Relaxed structures: La2Pd6Al

Films of La2Pd6Al were cut with (0001) or (10-11) faces. Each has the bulk's composition, and bare surfaces. Indices refer to the conventional cell of the ordered crystal (R-3m). The in-plane lattice was held at the bulk's, and all atoms relaxed.

The (10-11) surface of La2Pd6Al (R-3m), 9.6 Å film, relaxed in r2SCAN (VASP):
18
Lattice="5.8261 0 0 -2.913 6.0871 0 0 0 20.4103" pbc="T T F"
Pd -1.49 3.264 6.444
Pd 1.49 3.264 6.444
La 0 0.438 6.521
Pd 2.913 0.998 6.942
Al 0 4.73 7.733
Pd 0 2.51 8.918
La 2.913 3.215 9.019
Pd 1.398 0.074 9.127
Pd 4.428 0.074 9.127
Pd 1.398 1.88 11.283
Pd 4.428 1.88 11.283
La 0 4.826 11.391
Pd 2.913 5.53 11.492
Al 2.913 3.311 12.677
Pd 2.913 0.955 13.468
La 0 1.515 13.889
Pd -1.423 4.777 13.967
Pd 1.423 4.777 13.967

The (10-11) surface of La2Pd6Al (R-3m), 9.6 Å film, relaxed in PBEsol (Quantum ESPRESSO):
18
Lattice="5.7653 0 0 -2.8826 6.0422 0 0 0 20.4103" pbc="T T F"
Pd -1.477 3.23 6.469
Pd 1.477 3.23 6.469
La 0 0.436 6.559
Pd 2.883 0.998 6.987
Al 0 4.691 7.751
Pd 0 2.478 8.916
La 2.883 3.205 9.037
Pd 1.385 0.074 9.147
Pd 4.38 0.074 9.147
Pd 1.385 1.865 11.263
Pd 4.38 1.865 11.263
La 0 4.776 11.374
Pd 2.883 5.503 11.495
Al 2.883 3.29 12.659
Pd 2.883 0.941 13.424
La 0 1.503 13.851
Pd -1.406 4.751 13.941
Pd 1.406 4.751 13.941
